Relaxed crystal structures

Ba3In2MoO9 (P-3m1), relaxed in r2SCAN:
{"group": "P-3m1", "cell": {"a": 5.889, "c": 7.204}, "sites": [["Ba", "1a", 0, 0, 0], ["Ba", "2d", "1/3", "2/3", 0.3145], ["In", "2d", "1/3", "2/3", 0.8326], ["Mo", "1b", 0, 0, 0.5], ["O", "3e", 0.5, 0, 0], ["O", "6i", 0.1552, 0.8448, 0.6521]]}

Ba3In2WO9 (P-3m1), relaxed in r2SCAN:
{"group": "P-3m1", "cell": {"a": 5.891, "c": 7.215}, "sites": [["Ba", "1a", 0, 0, 0], ["Ba", "2d", "1/3", "2/3", 0.3129], ["In", "2d", "1/3", "2/3", 0.8324], ["W", "1b", 0, 0, 0.5], ["O", "3e", 0.5, 0, 0], ["O", "6i", 0.1552, 0.8448, 0.6523]]}

Li3In3Mo2O12 (R3), relaxed in r2SCAN:
{"group": "R3", "cell": {"a": 5.259, "c": 27.864}, "sites": [["Mo", "3a", 0, 0, 0.077], ["Li", "3a", 0, 0, 0.1812], ["In", "3a", 0, 0, 0.315], ["Li", "3a", 0, 0, 0.4208], ["Mo", "3a", 0, 0, 0.5652], ["In", "3a", 0, 0, 0.675], ["In", "3a", 0, 0, 0.8206], ["Li", "3a", 0, 0, 0.9383], ["O", "9b", 0.7137, 0.0156, 0.1143], ["O", "9b", 0.3414, 0.0451, 0.3693], ["O", "9b", 0.7168, 0.0035, 0.6155], ["O", "9b", 0.3509, 0.0379, 0.868]]}

Pb4MgIn2O8 (P-1), relaxed in r2SCAN:
{"group": "P-1", "cell": {"a": 6.727, "b": 8.505, "c": 5.317, "alpha": 94.14, "beta": 55.4, "gamma": 87.59}, "sites": [["Mg", "1a", 0, 0, 0], ["In", "2i", 0.5511, 0.1028, 0.7164], ["Pb", "2i", 0.1053, 0.2424, 0.4473], ["Pb", "2i", 0.7029, 0.4072, 0.1442], ["O", "2i", 0.8096, 0.2113, 0.3041], ["O", "2i", 0.4553, 0.309, 0.0454], ["O", "2i", 0.2793, 0.1075, 0.631], ["O", "2i", 0.232, 0.0142, 0.152]]}

Pb4MgIn2O8 (P-1), relaxed in r2SCAN:
{"group": "P-1", "cell": {"a": 6.177, "b": 6.616, "c": 6.258, "alpha": 96.87, "beta": 102.13, "gamma": 93.64}, "sites": [["Mg", "1a", 0, 0, 0], ["In", "2i", 0.5829, 0.2583, 0.1028], ["Pb", "2i", 0.1711, 0.5674, 0.2945], ["Pb", "2i", 0.2783, 0.1487, 0.5703], ["O", "2i", 0.4952, 0.4386, 0.7818], ["O", "2i", 0.7087, 0.9138, 0.0787], ["O", "2i", 0.1124, 0.7251, 0.9982], ["O", "2i", 0.3965, 0.8288, 0.5706]]}

Li3In3W2O12 (R3), relaxed in r2SCAN:
{"group": "R3", "cell": {"a": 5.26, "c": 27.955}, "sites": [["W", "3a", 0, 0, 0.0765], ["Li", "3a", 0, 0, 0.1822], ["In", "3a", 0, 0, 0.315], ["Li", "3a", 0, 0, 0.4212], ["W", "3a", 0, 0, 0.5656], ["In", "3a", 0, 0, 0.6752], ["In", "3a", 0, 0, 0.8204], ["Li", "3a", 0, 0, 0.9361], ["O", "9b", 0.7132, 0.0169, 0.1134], ["O", "9b", 0.3419, 0.0457, 0.3685], ["O", "9b", 0.7179, 0.0049, 0.615], ["O", "9b", 0.3496, 0.0378, 0.8676]]}

La2InGaO6 (P21/c), relaxed in r2SCAN:
{"group": "P2_1/n", "cell": {"a": 5.632, "b": 5.735, "c": 8.031, "beta": 89.64}, "sites": [["La", "4e", 0.9887, 0.0434, 0.2496], ["In", "2b", 0.5, 0, 0], ["Ga", "2c", 0, 0.5, 0], ["O", "4e", 0.0924, 0.4726, 0.2396], ["O", "4e", 0.7173, 0.3024, 0.0482], ["O", "4e", 0.196, 0.2162, 0.9489]]}
